Relaxed structures from a DFT study of N at the asymmetric 52.2° grain boundary (3 -4 0)/(2 -11 10) (Σ75) in bcc Mo

They can include metastable forms and reference structures, such as a clean host or a free molecule. Learned potentials proposed many of the starting structures, and made any amorphous part.

A form of the boundary (Mo294N4), relaxed in r2SCAN:
298
Lattice="9.4523 0 -0.0017 -3.1508 15.7539 -0.0145 2.866 -1.0686 31.4535" pbc="T T T"
Mo 4.722 7.849 -0.002
Mo -1.575 7.877 0
Mo 1.574 7.875 0.002
Mo 0.033 5.671 0.309
Mo 3.182 5.673 0.296
Mo 6.333 5.669 0.296
Mo 1.618 3.457 0.604
Mo 4.768 3.464 0.603
Mo 7.92 3.458 0.607
Mo 0.014 1.25 0.932
Mo 3.169 1.249 0.924
Mo 6.313 1.252 0.928
Mo -1.599 14.81 1.277
Mo 1.548 14.811 1.288
Mo 4.697 14.81 1.282
Mo -0.05 12.628 1.598
Mo 3.099 12.619 1.608
Mo 6.253 12.621 1.594
Mo -1.624 10.404 1.893
Mo 1.532 10.404 1.911
Mo 4.68 10.415 1.898
Mo 0.007 8.177 2.203
Mo 3.152 8.174 2.211
Mo 6.289 8.179 2.202
Mo 1.62 5.968 2.525
Mo 4.769 5.99 2.52
Mo 7.926 5.975 2.516
Mo 0.07 3.798 2.801
Mo 3.219 3.808 2.783
Mo 6.373 3.806 2.791
Mo 1.624 1.56 3.085
Mo 4.776 1.565 3.091
Mo 7.916 1.553 3.107
Mo 6.249 15.11 3.506
Mo -0.045 15.111 3.553
Mo 3.082 15.118 3.56
Mo -1.664 12.945 3.806
Mo 1.467 12.969 3.839
Mo 4.63 12.973 3.831
Mo -0.088 10.743 4.058
Mo 3.068 10.696 4.076
Mo 6.209 10.75 4.07
Mo 7.845 8.467 4.343
Mo 1.604 8.441 4.398
Mo 4.703 8.502 4.396
Mo 0.095 6.238 4.813
Mo 6.407 6.246 4.772
Mo 3.248 6.266 4.791
Mo 1.725 4.084 5.027
Mo 4.876 4.116 4.985
Mo 8.035 4.1 5.02
Mo 0.146 1.879 5.158
Mo 3.295 1.907 5.157
Mo 6.421 1.915 5.179
Mo -1.757 15.393 5.769
Mo 2.901 13.096 6.029
Mo 4.413 15.354 6.018
Mo 6.088 13.303 6.119
Mo 1.393 10.969 6.215
Mo 4.562 11.057 6.219
Mo 7.675 11.059 6.221
Mo -0.246 13.207 6.162
Mo -0.103 8.777 6.335
Mo 1.215 15.472 6.431
Mo 6.261 8.756 6.454
Mo 3.156 8.759 6.626
Mo 4.881 6.646 6.931
Mo 8.255 1.89 7.224
Mo 8.167 6.559 7.181
Mo 2.03 1.867 7.268
Mo 5.106 2.11 7.293
Mo 0.303 4.146 7.277
Mo 3.491 4.28 7.257
Mo 6.66 4.36 7.315
Mo 1.779 6.355 7.274
N 2.964 14.667 7.397
N 5.113 5.218 8.436
Mo 1.082 8.772 8.414
Mo 7.839 9.424 8.454
Mo 5.226 10.154 8.499
Mo 2.663 11.023 8.488
Mo -0.043 11.634 8.538
Mo 6.795 12.37 8.527
Mo 4.226 13.246 8.518
Mo -1.126 14.649 8.634
Mo 1.427 13.843 8.668
Mo 5.788 15.4 8.808
Mo 6.215 0.325 8.947
Mo 3.516 1.008 9.263
Mo 0.762 1.891 9.43
Mo 7.608 2.7 9.472
Mo 4.959 3.372 9.58
Mo 2.27 4.052 9.583
Mo 9.186 4.904 9.693
Mo 3.959 6.24 9.827
Mo 6.658 5.611 9.85
Mo 1.42 6.953 10.142
Mo 8.271 7.712 10.253
Mo 5.638 8.413 10.306
Mo 3.082 9.185 10.439
Mo 0.452 9.984 10.617
Mo 7.279 10.703 10.674
Mo 4.658 11.444 10.712
Mo 2.03 12.184 10.799
Mo -0.623 12.912 10.852
Mo 6.213 13.652 10.902
Mo 3.579 14.373 11.011
Mo 0.938 15.077 11.142
Mo 1.432 0.056 11.285
Mo 8.22 0.795 11.38
Mo 5.6 1.531 11.52
Mo 2.958 2.265 11.637
Mo 9.772 3.02 11.752
Mo 7.138 3.762 11.825
Mo 4.509 4.496 11.916
Mo 1.908 5.211 12.047
Mo 8.749 5.952 12.187
Mo 6.121 6.683 12.267
Mo 3.514 7.422 12.375
Mo 0.909 8.163 12.524
Mo 7.738 8.903 12.62
Mo 5.14 9.637 12.708
Mo 2.54 10.389 12.81
Mo -0.101 11.135 12.92
Mo 6.72 11.873 12.997
Mo 4.105 12.602 13.084
Mo 1.467 13.327 13.187
Mo -1.173 14.064 13.282
Mo 5.639 14.787 13.379
Mo 6.153 -0.237 13.494
Mo 3.519 0.493 13.613
Mo 10.328 1.22 13.713
Mo 7.7 1.954 13.829
Mo 5.074 2.69 13.935
Mo 2.448 3.428 14.033
Mo 9.265 4.162 14.144
Mo 6.641 4.898 14.249
Mo 4.029 5.636 14.356
Mo 1.419 6.373 14.474
Mo 8.247 7.11 14.583
Mo 5.63 7.853 14.687
Mo 3.028 8.596 14.793
Mo 0.405 9.337 14.903
Mo 7.228 10.078 15.008
Mo 4.612 10.814 15.109
Mo 1.992 11.55 15.208
Mo -0.642 12.282 15.312
Mo 6.182 13.02 15.417
Mo 3.552 13.748 15.518
Mo 0.918 14.473 15.621
Mo 7.732 15.205 15.71
Mo 8.244 0.182 15.832
Mo 5.61 0.907 15.935
Mo 2.979 1.635 16.036
Mo 9.804 2.373 16.141
Mo 7.17 3.106 16.245
Mo 4.55 3.841 16.344
Mo 1.933 4.578 16.445
Mo 8.757 5.318 16.55
Mo 6.133 6.06 16.66
Mo 3.531 6.802 16.766
Mo 0.915 7.545 16.87
Mo 7.742 8.282 16.979
Mo 5.133 9.019 17.097
Mo 2.521 9.757 17.204
Mo -0.103 10.494 17.309
Mo 6.713 11.227 17.42
Mo 4.088 11.966 17.518
Mo 1.462 12.701 17.624
Mo -1.166 13.435 17.74
Mo 5.643 14.163 17.84
Mo 3.008 14.892 17.959
Mo 3.523 -0.132 18.074
Mo 10.335 0.591 18.171
Mo 7.695 1.328 18.266
Mo 5.056 2.054 18.369
Mo 2.442 2.783 18.456
Mo 9.263 3.521 18.533
Mo 6.622 4.266 18.643
Mo 4.021 5.018 18.745
Mo 1.424 5.753 18.833
Mo 8.253 6.492 18.929
Mo 5.647 7.233 19.078
Mo 3.041 7.972 19.186
Mo 0.413 8.703 19.266
Mo 7.254 9.445 19.406
Mo 4.653 10.159 19.537
Mo 2.024 10.894 19.628
Mo -0.611 11.635 19.701
Mo 6.204 12.39 19.816
Mo 3.562 13.124 19.933
Mo 0.942 13.86 20.073
Mo 7.73 14.599 20.168
Mo 8.224 -0.422 20.311
Mo 5.583 0.282 20.442
Mo 2.948 1.004 20.551
Mo 9.785 1.743 20.601
Mo 7.132 2.472 20.654
Mo 4.504 3.211 20.741
Mo 1.883 3.952 20.779
Mo 8.71 4.671 20.836
Mo 6.08 5.47 21.014
Mo 3.524 6.242 21.147
Mo 0.891 6.944 21.2
Mo 7.741 7.702 21.311
Mo 5.202 8.415 21.626
Mo 2.504 9.044 21.603
Mo -0.025 9.752 21.76
Mo 6.892 10.604 21.87
Mo 4.203 11.283 21.873
Mo 1.553 11.956 21.981
Mo 8.4 12.764 22.023
Mo 5.646 13.648 22.19
Mo 2.946 14.33 22.506
Mo 3.374 -0.745 22.645
Mo 10.288 0.007 22.819
Mo 7.735 0.812 22.785
Mo 4.936 1.409 22.935
Mo 2.367 2.286 22.926
Mo 9.205 3.022 22.915
Mo 6.499 3.632 22.965
Mo 3.936 4.502 22.954
Mo 1.322 5.231 22.999
Mo 8.08 5.883 23.039
N 4.048 9.438 23.017
N 6.198 -0.012 24.056
Mo 2.502 10.295 24.138
Mo 7.383 8.301 24.179
Mo 5.671 10.375 24.196
Mo 8.859 10.509 24.176
Mo 4.056 12.545 24.16
Mo 0.907 12.765 24.229
Mo 7.132 12.788 24.185
Mo 0.995 8.096 24.272
Mo 4.281 8.009 24.522
Mo 6.006 5.897 24.827
Mo 7.947 -0.816 25.022
Mo 2.9 5.899 24.999
Mo 9.264 5.878 25.118
Mo 1.487 3.597 25.232
Mo 4.6 3.599 25.234
Mo 7.769 3.686 25.238
Mo 3.074 1.352 25.334
Mo 9.408 1.448 25.291
Mo 4.749 -0.698 25.434
Mo 6.26 1.56 25.424
Mo 10.919 -0.738 25.684
Mo 2.741 12.74 26.274
Mo 5.867 12.748 26.296
Mo 9.016 12.776 26.295
Mo 1.126 10.555 26.433
Mo 7.436 10.571 26.426
Mo 4.286 10.539 26.468
Mo 9.067 8.417 26.64
Mo 2.755 8.409 26.681
Mo 5.914 8.39 26.662
Mo 1.317 6.189 27.11
Mo 4.459 6.153 27.057
Mo 7.558 6.214 27.055
Mo 2.952 3.905 27.383
Mo 9.25 3.912 27.395
Mo 6.094 3.959 27.377
Mo 4.532 1.683 27.622
Mo 7.695 1.687 27.614
Mo 10.825 1.71 27.647
Mo 2.913 -0.455 27.947
Mo 6.08 -0.462 27.893
Mo 9.206 -0.456 27.9
Mo 1.246 13.102 28.346
Mo 4.386 13.09 28.362
Mo 7.538 13.095 28.368
Mo 2.789 10.849 28.662
Mo 5.942 10.847 28.67
Mo 9.092 10.858 28.652
Mo 1.236 8.68 28.937
Mo 4.392 8.665 28.933
Mo 7.542 8.687 28.928
Mo 6.01 6.481 29.242
Mo 2.872 6.476 29.251
Mo 9.155 6.478 29.25
Mo 7.63 4.252 29.542
Mo 4.481 4.24 29.555
Mo 10.785 4.251 29.56
Mo 6.063 2.037 29.845
Mo 2.909 2.034 29.859
Mo 9.212 2.027 29.855
Mo 4.465 -0.154 30.171
Mo 7.614 -0.156 30.165
Mo 10.761 -0.154 30.176
Mo 2.849 13.404 30.525
Mo 5.993 13.406 30.529
Mo 9.148 13.405 30.521
Mo 1.242 11.197 30.846
Mo 4.394 11.191 30.85
Mo 7.543 11.198 30.849
Mo 9.128 8.985 31.144
Mo 2.829 8.986 31.157
Mo 5.98 8.982 31.157
